SrSbO3 (R-3)

This crystal was modelled from SrBiO3 (R-3; itself a constructed crystal) by replacing Bi by Sb.

The geometry is from HSE06 (our DFT code, 420 eV cutoff) under symmetry constraints. Values from r2SCAN (our DFT code) and the machine-learned potential SevenNet-l3i5 follow a separate relaxation.

Computing times, on virtual CPUs of a shared Intel Xeon server
Method | k-points | One run
HSE06 (our DFT code) | 5×5×5 | 76 s on 2 CPUs
r2SCAN (our DFT code) | 5×5×5 | 56 s on 1 CPU
r2SCAN+rVV10 (VASP) | 5×5×5 | not given
SevenNet-l3i5 | n/a | under 1 s on 1 CPU
One run is the wall time to compute the 10-atom cell from scratch, at fixed geometry with those k-points, plus any analysis of its bands, orbitals and charges, which differs between methods.

A machine-learned potential finds that this structure, once disturbed, distorts and gains at least 5 meV per atom. Spin-orbit coupling is left out of the properties listed below, though the crystal holds Sb.

The crystal is trigonal (R-3). Its primitive cell in POSCAR format:
SrSbO3
1.0
2.9596 1.7087 4.7106
-2.9596 1.7087 4.7106
0 -3.4175 4.7106
O Sr Sb
6 2 2
Direct
0.7755 0.1568 0.3116
0.2245 0.8432 0.6884
0.3116 0.7755 0.1568
0.6884 0.2245 0.8432
0.1568 0.3116 0.7755
0.8432 0.6884 0.2245
0.2441 0.2441 0.2441
0.7559 0.7559 0.7559
0 0 0
0.5 0.5 0.5

Sr has 3 O at 2.51 Å; Sb has 6 O at 2.00 to 2.26 Å.

Band gap (eV): HSE06 gives 2.17, r2SCAN gives 1.57
Formation energy (eV/atom): HSE06 gives −1.999, r2SCAN gives −2.187, SevenNet-l3i5 gives −2.032
Volume per atom (Å³): HSE06 gives 14.29, r2SCAN gives 14.35, SevenNet-l3i5 gives 14.79
Harmonic-mean electron mass (m_e): r2SCAN gives 0.386

In HSE06 the gap is indirect. In VASP, PBEsol gives a band gap of 1.06 eV (while in our DFT code it gives 1.18 eV).

At 0 K, HSE06 finds no imaginary vibration at the zone centre, though PBEsol in our DFT code finds it unstable against strain.